Relaxed structures: Ag(111) on ZnAl2O4(001) (spinel structure)

The metal film is strained to fit the substrate, and the learned potential PET-MAD placed it. DFT then relaxed the substrate's upper half and the film's two nearest planes, with the rest of the film rigid.

The substrate's slab alone (32 Al, 64 O and 16 Zn atoms), relaxed in r2SCAN+rVV10:
112
Lattice="5.7007 5.7007 0 -11.4013 11.4013 0 0 0 27.0245" pbc="T T F"
O 0.001 2.979 5.5
O -5.7 8.68 5.5
O -0.003 11.272 5.501
O -5.703 16.973 5.501
O 0.003 5.433 5.569
O -0.006 8.817 5.57
O -5.698 11.134 5.569
O -5.707 14.518 5.57
Zn -1.383 1.423 5.756
Zn 1.392 1.43 5.75
O -2.764 3.028 5.759
O 2.761 3.028 5.777
Al -1.383 4.301 5.815
Al 1.389 4.306 5.831
O -2.939 5.522 5.758
O 2.937 5.52 5.778
Zn -7.084 7.123 5.756
Zn -4.309 7.131 5.75
O -8.465 8.729 5.759
O -2.939 8.729 5.777
Al -1.391 9.946 5.832
Al 1.381 9.949 5.815
Al -7.084 10.002 5.815
Al -4.312 10.007 5.831
O -8.64 11.222 5.758
O -2.764 11.221 5.778
Al -7.091 15.646 5.832
Al -4.32 15.65 5.815
Zn 0 7.126 6.504
Zn -5.701 12.826 6.504
O -4.108 4.261 7.643
O -1.594 4.288 7.643
O -9.809 9.962 7.643
O -7.295 9.989 7.643
O 1.598 4.288 7.665
O 4.101 4.26 7.666
O -4.103 9.989 7.665
O -1.6 9.961 7.666
Al -2.83 5.699 7.75
Al 2.831 5.701 7.784
O -4.069 7.121 7.783
O -1.552 7.122 7.805
O 1.55 7.128 7.806
O 4.068 7.128 7.784
Al -2.833 8.549 7.783
Al 2.829 8.551 7.751
Al -8.531 11.4 7.75
Al -2.869 11.402 7.784
O -9.77 12.822 7.783
O -7.253 12.823 7.805
O -4.15 12.828 7.806
O -1.633 12.829 7.784
Al -8.533 14.25 7.783
Al -2.872 14.252 7.751
Zn 0 4.276 8.729
Zn -5.701 9.976 8.729
Zn 0 9.976 8.729
Zn -5.701 15.677 8.729
Al -1.426 1.445 9.673
O -2.847 5.826 9.652
O 2.849 5.907 9.673
Al -7.126 7.145 9.673
Al -4.274 7.106 9.673
Al -1.424 7.105 9.706
Al 1.424 7.147 9.706
O -2.848 8.344 9.673
O 2.847 8.425 9.652
O -8.548 11.527 9.652
O -2.852 11.608 9.673
Al -9.975 12.807 9.673
Al -7.125 12.806 9.706
Al -4.277 12.847 9.706
O -8.548 14.045 9.673
O -2.853 14.126 9.652
O 0.013 0.173 9.793
O -0.013 2.676 9.792
O -5.687 5.874 9.793
O -0.013 5.868 9.816
O -5.714 8.377 9.792
O 0.013 8.382 9.815
O -5.714 11.569 9.816
O -5.688 14.083 9.815
Zn -2.85 4.275 10.951
Zn -8.55 9.976 10.951
Al -0.029 2.886 11.626
Al -0.023 5.657 11.644
Al -5.73 8.587 11.626
Al 0.026 8.595 11.643
Al -5.724 11.358 11.644
Al 0.031 11.367 11.627
Al -5.675 14.296 11.643
Al -5.67 17.068 11.627
O -1.246 1.341 11.679
O 1.247 1.512 11.68
Zn 2.848 2.89 11.702
Zn 2.857 5.665 11.703
O -6.946 7.041 11.679
O 1.248 7.037 11.697
O -4.454 7.212 11.68
O -1.247 7.217 11.698
Zn -2.853 8.59 11.702
Zn -2.843 11.365 11.703
O -4.453 12.738 11.697
O -6.948 12.917 11.698
O -1.157 4.273 11.886
O -6.858 9.974 11.886
O 1.159 9.98 11.886
O -4.542 15.681 11.886
O 1.298 4.273 11.957
O -4.403 9.974 11.957
O -1.297 9.983 11.956
O -6.997 15.683 11.956

The strained film alone (68 Ag atoms), relaxed in r2SCAN+rVV10:
68
Lattice="5.7007 5.7007 0 -11.4013 11.4013 0 0 0 27.0245" pbc="T T F"
Ag 0.04 1.764 14.417
Ag -1.637 4.111 14.417
Ag 1.381 4.447 14.417
Ag 4.399 4.782 14.417
Ag -3.314 6.459 14.417
Ag -0.296 6.794 14.417
Ag 2.722 7.129 14.417
Ag -8.008 8.471 14.417
Ag -4.99 8.806 14.417
Ag -1.972 9.141 14.417
Ag 1.046 9.477 14.417
Ag -9.685 10.818 14.417
Ag -6.667 11.153 14.417
Ag -3.649 11.489 14.417
Ag -0.631 11.824 14.417
Ag -8.344 13.501 14.417
Ag -5.326 13.836 14.417
Ag -1.573 2.378 16.693
Ag 1.445 2.714 16.693
Ag -3.25 4.726 16.693
Ag -0.232 5.061 16.693
Ag 2.786 5.396 16.693
Ag -4.926 7.073 16.693
Ag -1.908 7.408 16.693
Ag 1.11 7.744 16.693
Ag -6.603 9.42 16.693
Ag -3.585 9.756 16.693
Ag -0.567 10.091 16.693
Ag -11.298 11.432 16.693
Ag -8.28 11.768 16.693
Ag -5.262 12.103 16.693
Ag -2.244 12.438 16.693
Ag -6.938 14.45 16.693
Ag -3.92 14.786 16.693
Ag -0.174 3.329 18.962
Ag 2.844 3.664 18.962
Ag -4.869 5.341 18.962
Ag -1.851 5.676 18.962
Ag 1.167 6.011 18.962
Ag 4.185 6.347 18.962
Ag -6.546 7.688 18.962
Ag -3.528 8.024 18.962
Ag -0.51 8.359 18.962
Ag 2.508 8.694 18.962
Ag -8.222 10.036 18.962
Ag -5.204 10.371 18.962
Ag -2.186 10.706 18.962
Ag -9.899 12.383 18.962
Ag -6.881 12.718 18.962
Ag -3.863 13.053 18.962
Ag -5.54 15.401 18.962
Ag -0.062 1.652 21.315
Ag -1.739 3.999 21.315
Ag 1.279 4.335 21.315
Ag 4.297 4.67 21.315
Ag -3.416 6.347 21.315
Ag -0.398 6.682 21.315
Ag 2.62 7.017 21.315
Ag -8.11 8.359 21.315
Ag -5.092 8.694 21.315
Ag -2.074 9.029 21.315
Ag 0.944 9.365 21.315
Ag -9.787 10.706 21.315
Ag -6.769 11.041 21.315
Ag -3.751 11.377 21.315
Ag -0.733 11.712 21.315
Ag -8.446 13.389 21.315
Ag -5.428 13.724 21.315
